Relaxed crystal structures

HfGeAs2 (P4/nmm), relaxed in r2SCAN+rVV10:
{"group": "P4/nmm", "origin": 2, "cell": {"a": 3.717, "c": 10.79}, "sites": [["Hf", "2c", 0.25, 0.25, 0.2022], ["Ge", "2a", 0.75, 0.25, 0], ["As", "2c", 0.25, 0.25, 0.4886], ["As", "2c", 0.25, 0.25, 0.7208]]}

HfGeAs2 (Cmc21), relaxed in r2SCAN+rVV10:
{"group": "Cmc2_1", "cell": {"a": 3.651, "b": 13.478, "c": 6.817}, "sites": [["Hf", "4a", 0, 0.0288, 0.2235], ["As", "4a", 0, 0.5626, 0.9417], ["As", "4a", 0, 0.17, 0.6046], ["Ge", "4a", 0, 0.685, 0.3573]]}

HfGeAs2 (Pmmn), relaxed in r2SCAN+rVV10:
{"group": "Pmmn", "origin": 2, "cell": {"a": 3.729, "b": 3.724, "c": 21.541}, "sites": [["Hf", "2a", 0.25, 0.25, 0.0867], ["As", "2a", 0.25, 0.25, 0.955], ["Ge", "2b", 0.25, 0.75, 0.1874], ["As", "2b", 0.25, 0.75, 0.8126], ["Hf", "2a", 0.25, 0.25, 0.7115], ["As", "2a", 0.25, 0.25, 0.3259], ["As", "2a", 0.25, 0.25, 0.5669], ["Ge", "2a", 0.25, 0.25, 0.4426]]}

Hf2GeAs3 (P-4m2), relaxed in r2SCAN+rVV10:
{"group": "P-4m2", "cell": {"a": 3.68, "c": 8.154}, "sites": [["Ge", "1a", 0, 0, 0], ["As", "1b", 0.5, 0.5, 0], ["Hf", "2g", 0, 0.5, 0.2686], ["As", "2g", 0, 0.5, 0.6156]]}

HfGeAs2 (P21/m), relaxed in r2SCAN+rVV10:
{"group": "P2_1/m", "cell": {"a": 6.809, "b": 3.75, "c": 61.24, "beta": 87.65}, "sites": [["As", "2e", 0.8802, 0.75, 0.0061], ["As", "2e", 0.5737, 0.25, 0.0214], ["Hf", "2e", 0.265, 0.75, 0.0235], ["Hf", "2e", 0.7555, 0.75, 0.0491], ["As", "2e", 0.0626, 0.25, 0.0513], ["As", "2e", 0.3579, 0.75, 0.0666], ["As", "2e", 0.5885, 0.25, 0.0787], ["As", "2e", 0.8837, 0.75, 0.0941], ["Hf", "2e", 0.1909, 0.25, 0.0962], ["Hf", "2e", 0.6815, 0.25, 0.1218], ["As", "2e", 0.3726, 0.75, 0.1239], ["As", "2e", 0.0664, 0.25, 0.1393], ["As", "2e", 0.8268, 0.75, 0.1514], ["As", "2e", 0.5201, 0.25, 0.1668], ["Hf", "2e", 0.2115, 0.75, 0.1689], ["Hf", "2e", 0.702, 0.75, 0.1945], ["As", "2e", 0.0091, 0.25, 0.1966], ["As", "2e", 0.3043, 0.75, 0.212], ["As", "2e", 0.5348, 0.25, 0.2241], ["As", "2e", 0.8303, 0.75, 0.2395], ["Hf", "2e", 0.1374, 0.25, 0.2416], ["Hf", "2e", 0.628, 0.25, 0.2672], ["As", "2e", 0.3183, 0.75, 0.2694], ["As", "2e", 0.0154, 0.25, 0.2848], ["As", "2e", 0.776, 0.75, 0.2964], ["As", "2e", 0.4626, 0.25, 0.3119], ["Hf", "2e", 0.164, 0.75, 0.3146], ["Hf", "2e", 0.6446, 0.75, 0.3386], ["As", "2e", 0.9427, 0.25, 0.3401], ["As", "2e", 0.2674, 0.75, 0.3596], ["Ge", "2e", 0.4817, 0.25, 0.3711], ["Ge", "2e", 0.9056, 0.75, 0.3719], ["Ge", "2e", 0.446, 0.25, 0.411], ["Ge", "2e", 0.9357, 0.75, 0.4118], ["Ge", "2e", 0.6042, 0.75, 0.4266], ["Ge", "2e", 0.1106, 0.25, 0.4251], ["Ge", "2e", 0.5886, 0.75, 0.4663], ["Ge", "2e", 0.0926, 0.25, 0.4651], ["Ge", "2e", 0.7602, 0.25, 0.4799], ["Ge", "2e", 0.2546, 0.75, 0.4803]]}

HfGeAs2 (R-3m), relaxed in r2SCAN+rVV10:
{"group": "R-3m", "cell": {"a": 3.787, "c": 19.726}, "sites": [["Hf", "3a", 0, 0, 0], ["Ge", "3b", 0, 0, 0.5], ["As", "6c", 0, 0, 0.2515]]}

HfGeAs2 (P21/m), relaxed in r2SCAN+rVV10:
{"group": "P2_1/m", "cell": {"a": 3.758, "b": 3.72, "c": 10.698, "beta": 90.82}, "sites": [["Hf", "2e", 0.2586, 0.25, 0.2035], ["Ge", "2e", 0.7514, 0.25, 0.0004], ["As", "2e", 0.2887, 0.25, 0.4852], ["As", "2e", 0.2367, 0.25, 0.7205]]}

HfGeAs2 (Pmm2), relaxed in r2SCAN+rVV10:
{"group": "Pmm2", "cell": {"a": 3.718, "b": 3.729, "c": 11.094}, "sites": [["Hf", "1a", 0, 0, 0], ["Hf", "1d", 0.5, 0.5, 0.381], ["Ge", "1a", 0, 0, 0.6894], ["Ge", "1b", 0, 0.5, 0.1906], ["As", "1a", 0, 0, 0.4659], ["As", "1c", 0.5, 0, 0.1905], ["As", "1d", 0.5, 0.5, 0.6995], ["As", "1d", 0.5, 0.5, 0.9191]]}

HfGeAs2 (P4/nmm), relaxed in r2SCAN+rVV10:
{"group": "P4/nmm", "origin": 2, "cell": {"a": 3.736, "c": 11.196}, "sites": [["Hf", "2c", 0.25, 0.25, 0.1855], ["Ge", "2c", 0.25, 0.25, 0.5091], ["As", "2a", 0.75, 0.25, 0], ["As", "2c", 0.25, 0.25, 0.7299]]}

HfGeAs2 (Pmmn), no spin, relaxed in r2SCAN+rVV10:
{"group": "Pmmn", "origin": 2, "cell": {"a": 3.694, "b": 3.693, "c": 110.276}, "sites": [["Hf", "2a", 0.25, 0.25, 0.0171], ["Hf", "2a", 0.25, 0.25, 0.0909], ["Hf", "2a", 0.25, 0.25, 0.1647], ["Hf", "2a", 0.25, 0.25, 0.2386], ["Hf", "2a", 0.25, 0.25, 0.3124], ["Hf", "2a", 0.25, 0.25, 0.9432], ["Hf", "2a", 0.25, 0.25, 0.8694], ["Hf", "2a", 0.25, 0.25, 0.7955], ["Hf", "2a", 0.25, 0.25, 0.7217], ["Hf", "2a", 0.25, 0.25, 0.6485], ["As", "2a", 0.25, 0.25, 0.9914], ["As", "2a", 0.25, 0.25, 0.9175], ["As", "2a", 0.25, 0.25, 0.8437], ["As", "2a", 0.25, 0.25, 0.7699], ["As", "2a", 0.25, 0.25, 0.696], ["As", "2a", 0.25, 0.25, 0.0652], ["As", "2a", 0.25, 0.25, 0.1391], ["As", "2a", 0.25, 0.25, 0.2129], ["As", "2a", 0.25, 0.25, 0.2867], ["As", "2a", 0.25, 0.25, 0.3602], ["Ge", "2b", 0.25, 0.75, 0.0369], ["Ge", "2b", 0.25, 0.75, 0.1107], ["Ge", "2b", 0.25, 0.75, 0.1846], ["Ge", "2b", 0.25, 0.75, 0.2584], ["Ge", "2b", 0.25, 0.75, 0.3321], ["As", "2b", 0.25, 0.75, 0.9631], ["As", "2b", 0.25, 0.75, 0.8892], ["As", "2b", 0.25, 0.75, 0.8154], ["As", "2b", 0.25, 0.75, 0.7416], ["As", "2b", 0.25, 0.75, 0.6678], ["Ge", "2a", 0.25, 0.25, 0.3826], ["As", "2a", 0.25, 0.25, 0.6136], ["As", "2a", 0.25, 0.25, 0.4133], ["Ge", "2a", 0.25, 0.25, 0.591], ["Ge", "2a", 0.25, 0.25, 0.4359], ["As", "2a", 0.25, 0.25, 0.5602], ["As", "2a", 0.25, 0.25, 0.465], ["Ge", "2a", 0.25, 0.25, 0.5375], ["Ge", "2a", 0.25, 0.25, 0.4879], ["As", "2a", 0.25, 0.25, 0.5116]]}

HfGeAs2 (Cmcm), no spin, relaxed in r2SCAN+rVV10:
{"group": "Cmcm", "cell": {"a": 3.78, "b": 221.106, "c": 3.776}, "sites": [["Ge", "4c", 0, 0.9967, 0.25], ["Ge", "4c", 0, 0.49, 0.25], ["Ge", "4c", 0, 0.5166, 0.25], ["Ge", "4c", 0, 0.0233, 0.25], ["Ge", "4c", 0, 0.9701, 0.25], ["Ge", "4c", 0, 0.4634, 0.25], ["Ge", "4c", 0, 0.5432, 0.25], ["Ge", "4c", 0, 0.0499, 0.25], ["Ge", "4c", 0, 0.9434, 0.25], ["Ge", "4c", 0, 0.4368, 0.25], ["Hf", "4c", 0, 0.0791, 0.25], ["Hf", "4c", 0, 0.1149, 0.25], ["Hf", "4c", 0, 0.1511, 0.25], ["Hf", "4c", 0, 0.1873, 0.25], ["Hf", "4c", 0, 0.2235, 0.25], ["Hf", "4c", 0, 0.4047, 0.25], ["Hf", "4c", 0, 0.3685, 0.25], ["Hf", "4c", 0, 0.3322, 0.25], ["Hf", "4c", 0, 0.296, 0.25], ["Hf", "4c", 0, 0.2598, 0.25], ["As", "4c", 0, 0.57, 0.25], ["As", "4c", 0, 0.4179, 0.25], ["As", "4c", 0, 0.3811, 0.25], ["As", "4c", 0, 0.3449, 0.25], ["As", "4c", 0, 0.3087, 0.25], ["As", "4c", 0, 0.2724, 0.25], ["As", "4c", 0, 0.0915, 0.25], ["As", "4c", 0, 0.1275, 0.25], ["As", "4c", 0, 0.1638, 0.25], ["As", "4c", 0, 0.2, 0.25], ["As", "4c", 0, 0.2362, 0.25], ["As", "4c", 0, 0.6051, 0.25], ["As", "4c", 0, 0.6413, 0.25], ["As", "4c", 0, 0.6775, 0.25], ["As", "4c", 0, 0.7138, 0.25], ["As", "4c", 0, 0.75, 0.25], ["As", "4c", 0, 0.8949, 0.25], ["As", "4c", 0, 0.8587, 0.25], ["As", "4c", 0, 0.8224, 0.25], ["As", "4c", 0, 0.7862, 0.25]]}
